Relaxed crystal structures

Ac4P3S (Cmmm), relaxed in r2SCAN:
{"group": "Cmmm", "cell": {"a": 8.845, "b": 12.508, "c": 4.427}, "sites": [["Ac", "4g", 0.2548, 0, 0], ["Ac", "4j", 0, 0.2519, 0.5], ["P", "2c", 0.5, 0, 0.5], ["P", "4e", 0.25, 0.25, 0], ["S", "2d", 0, 0, 0.5]]}

Ac4As3Se (Cmmm), relaxed in r2SCAN:
{"group": "Cmmm", "cell": {"a": 9.057, "b": 12.812, "c": 4.534}, "sites": [["Ac", "4g", 0.2564, 0, 0], ["Ac", "4j", 0, 0.2528, 0.5], ["As", "2c", 0.5, 0, 0.5], ["As", "4e", 0.25, 0.25, 0], ["Se", "2d", 0, 0, 0.5]]}

Ac4P3Se (Cmmm), relaxed in r2SCAN:
{"group": "Cmmm", "cell": {"a": 8.931, "b": 12.612, "c": 4.452}, "sites": [["Ac", "4g", 0.2597, 0, 0], ["Ac", "4j", 0, 0.2543, 0.5], ["P", "2c", 0.5, 0, 0.5], ["P", "4e", 0.25, 0.25, 0], ["Se", "2d", 0, 0, 0.5]]}

Ac4As3S (Cmmm), relaxed in r2SCAN:
{"group": "Cmmm", "cell": {"a": 8.987, "b": 12.703, "c": 4.503}, "sites": [["Ac", "4g", 0.2516, 0, 0], ["Ac", "4j", 0, 0.2503, 0.5], ["As", "2c", 0.5, 0, 0.5], ["As", "4e", 0.25, 0.25, 0], ["S", "2d", 0, 0, 0.5]]}
